Relaxed structures from a DFT study of the bcc W(110) / one sheet of h-BN / bcc W(110) junction

They can include metastable forms and reference structures, such as a clean host or a free molecule. Learned potentials proposed many of the starting structures, and made any amorphous part.

The stack (B9N9W70), relaxed in r2SCAN+rVV10 under constraints:
88
Lattice="4.4009 0 0 -2.2005 11.1585 0 0 0 37" pbc="T T F"
W 2.2 0 6.5
W 0 1.594 6.5
W 2.2 3.188 6.5
W 0 4.782 6.5
W 2.2 6.376 6.5
W 0 7.97 6.5
W 2.2 9.564 6.5
W 0 0 8.743
W 2.2 1.594 8.743
W 0 3.188 8.743
W 2.2 4.782 8.743
W 0 6.376 8.743
W 2.2 7.97 8.743
W 0 9.564 8.743
W 2.2 0.006 10.983
W 0.001 1.6 10.993
W 2.201 3.192 10.995
W 0.001 4.779 10.995
W 2.201 6.371 10.993
W 0 7.965 10.984
W 2.2 9.565 10.98
W 0.001 0.024 13.214
W 2.201 7.947 13.215
W 0.001 9.565 13.19
W 2.203 1.619 13.25
W 0.008 3.198 13.252
W 2.209 4.774 13.252
W 0.005 6.352 13.251
W 2.212 3.19 15.426
W 0.012 4.782 15.426
W 0.022 7.986 15.423
W 2.225 9.565 15.374
W 0.023 11.144 15.422
W 0.03 1.567 15.523
W 2.232 6.406 15.523
B 1.471 8.26 17.449
B -0.735 9.565 17.39
B 1.471 10.871 17.448
N -0.008 8.275 17.605
N 2.193 9.565 17.556
N -0.008 10.856 17.605
N -0.011 0.975 17.813
B 1.464 0.969 17.806
B -0.736 7.003 17.806
N 2.19 6.997 17.814
N 2.188 2.059 18.512
B 3.667 2.057 18.544
N -0.013 5.912 18.512
B 1.466 5.915 18.545
N -0.01 3.343 18.681
N 2.19 4.628 18.681
B 1.467 3.331 18.841
B -0.734 4.641 18.841
W 2.227 1.597 20.768
W 0.025 6.375 20.768
W 0.012 -0.001 20.861
W 0.021 3.183 20.852
W 2.222 4.789 20.853
W 2.211 7.974 20.86
W 0.004 9.566 20.865
W 0.001 1.573 23.032
W 2.198 3.179 23.05
W -0.002 4.794 23.05
W 2.2 6.4 23.032
W 0.004 7.981 23.038
W 2.206 9.565 23.028
W 0.006 11.15 23.039
W 4.399 0 25.284
W 2.199 1.594 25.28
W -0.003 3.19 25.284
W 2.198 4.783 25.283
W -0.002 6.38 25.28
W 2.199 7.973 25.284
W -0.002 9.566 25.279
W 2.197 0.002 27.527
W -0.003 1.596 27.527
W 2.197 3.19 27.527
W -0.003 4.784 27.527
W 2.197 6.378 27.527
W -0.003 7.972 27.527
W 2.197 9.566 27.527
W 4.398 0.002 29.77
W 2.197 1.596 29.77
W -0.003 3.19 29.77
W 2.197 4.784 29.77
W -0.003 6.378 29.77
W 2.197 7.972 29.77
W -0.003 9.566 29.77

The stack (B9N9W70), relaxed in r2SCAN+rVV10 under constraints:
88
Lattice="4.4009 0 0 -2.2005 11.1585 0 0 0 37" pbc="T T F"
W 2.2 0 6.5
W 0 1.594 6.5
W 2.2 3.188 6.5
W 0 4.782 6.5
W 2.2 6.376 6.5
W 0 7.97 6.5
W 2.2 9.564 6.5
W 0 0 8.743
W 2.2 1.594 8.743
W 0 3.188 8.743
W 2.2 4.782 8.743
W 0 6.376 8.743
W 2.2 7.97 8.743
W 0 9.564 8.743
W -0.001 1.595 10.991
W 2.2 3.189 10.986
W 0 4.782 10.991
W 2.2 6.375 10.986
W 0 7.968 10.99
W 2.201 9.565 10.987
W 0 11.157 10.987
W 0 0.01 13.22
W 2.198 1.616 13.238
W -0.007 3.197 13.232
W 2.193 4.782 13.242
W -0.006 6.366 13.232
W 2.199 7.947 13.238
W 0 9.553 13.22
W 2.178 0.005 15.418
W 2.187 3.189 15.409
W -0.006 4.781 15.405
W 2.188 6.372 15.409
W 2.177 9.558 15.417
W -0.028 1.591 15.502
W -0.026 7.971 15.502
B 0.733 9.705 17.428
B -1.468 11.015 17.428
N 2.21 9.718 17.589
N 0.009 11.003 17.589
B 2.934 1.13 17.73
B -1.467 8.431 17.728
N 0.012 1.127 17.759
N 0.012 8.434 17.759
B 0.735 2.218 18.464
N 2.21 2.212 18.458
B 0.735 7.343 18.463
N 2.21 7.349 18.457
N 0.007 3.49 18.665
N 2.207 4.781 18.713
N 0.007 6.072 18.665
B 2.929 3.475 18.823
B 2.929 6.086 18.822
B 0.734 4.781 18.882
W 2.17 1.619 20.748
W 2.168 7.94 20.747
W -0.024 3.202 20.848
W -0.023 6.359 20.848
W -0.012 9.564 20.845
W 2.189 11.156 20.844
W 2.175 4.78 20.896
W -0.003 1.568 23.02
W -0.005 7.993 23.02
W 2.192 9.571 23.018
W -0.008 11.147 23.018
W 2.199 3.162 23.056
W -0.002 4.78 23.08
W 2.199 6.398 23.056
W 2.199 1.585 25.277
W -0.001 3.18 25.287
W 2.2 4.779 25.29
W -0.001 6.379 25.287
W 2.199 7.973 25.277
W -0.001 9.565 25.275
W 2.2 11.152 25.275
W -0.001 1.591 27.526
W 2.199 3.185 27.526
W -0.001 4.779 27.526
W 2.199 6.373 27.526
W -0.001 7.967 27.526
W 2.199 9.561 27.526
W -0.001 11.155 27.526
W 2.199 1.591 29.77
W -0.001 3.185 29.77
W 2.199 4.779 29.77
W -0.001 6.373 29.77
W 2.199 7.967 29.77
W -0.001 9.561 29.77
W 2.199 11.155 29.77

One of the parted halves (B9N9W35), relaxed in r2SCAN+rVV10 with the first 14 atoms held:
53
Lattice="4.4009 0 0 -2.2005 11.1585 0 0 0 37" pbc="T T F"
W 2.2 0 6.5
W 0 1.594 6.5
W 2.2 3.188 6.5
W 0 4.782 6.5
W 2.2 6.376 6.5
W 0 7.97 6.5
W 2.2 9.564 6.5
W 0 0 8.743
W 2.2 1.594 8.743
W 0 3.188 8.743
W 2.2 4.782 8.743
W 0 6.376 8.743
W 2.2 7.97 8.743
W 0 9.564 8.743
W 2.199 0.009 10.977
W -0.001 1.606 10.995
W 2.2 3.192 11.005
W 0 4.776 11.005
W 2.2 6.363 10.995
W -0.001 7.96 10.977
W 2.199 9.564 10.971
W 0.001 0.018 13.196
W 2.202 7.949 13.195
W 0.001 9.563 13.169
W 2.204 1.622 13.251
W 0.004 3.202 13.282
W 2.205 4.764 13.282
W 0.003 6.345 13.25
W 0.022 8.01 15.398
W 2.224 9.562 15.364
W 0.022 11.114 15.399
W 0.03 1.526 15.478
W 2.224 3.135 15.503
W 0.025 4.832 15.504
W 2.23 6.44 15.477
B 1.467 8.251 17.428
B -0.731 9.56 17.399
B 1.467 10.869 17.429
B 1.468 1.004 17.611
B -0.732 6.956 17.607
N -0.008 8.259 17.6
N 2.194 9.56 17.566
N -0.009 10.861 17.601
N -0.012 0.995 17.724
N 2.188 6.965 17.721
N 2.199 2.216 18.068
B 3.663 2.198 18.132
N -0.001 5.743 18.061
B 1.463 5.761 18.127
B 1.45 3.38 18.502
B -0.75 4.58 18.5
N 0 3.341 18.636
N 2.201 4.62 18.633

One of the parted halves (W35), relaxed in r2SCAN+rVV10 with the first 14 atoms held:
35
Lattice="4.4009 0 0 -2.2005 11.1585 0 0 0 37" pbc="T T F"
W 2.197 0.002 27.527
W -0.003 1.596 27.527
W 2.197 3.19 27.527
W -0.003 4.784 27.527
W 2.197 6.378 27.527
W -0.003 7.972 27.527
W 2.197 9.566 27.527
W 4.398 0.002 29.77
W 2.197 1.596 29.77
W -0.003 3.19 29.77
W 2.197 4.784 29.77
W -0.003 6.378 29.77
W 2.197 7.972 29.77
W -0.003 9.566 29.77
W 4.399 0.005 20.862
W 2.199 1.599 20.863
W -0.002 3.193 20.863
W 2.199 4.787 20.862
W -0.002 6.381 20.862
W 2.199 7.975 20.863
W -0.001 9.569 20.862
W 2.199 0.003 23.034
W -0.002 1.597 23.034
W 2.199 3.192 23.034
W -0.002 4.786 23.034
W 2.199 6.38 23.034
W -0.002 7.974 23.034
W 2.199 9.568 23.034
W 4.399 0.003 25.281
W 2.198 1.597 25.281
W -0.002 3.191 25.281
W 2.198 4.785 25.282
W -0.002 6.379 25.281
W 2.198 7.973 25.281
W -0.002 9.567 25.281
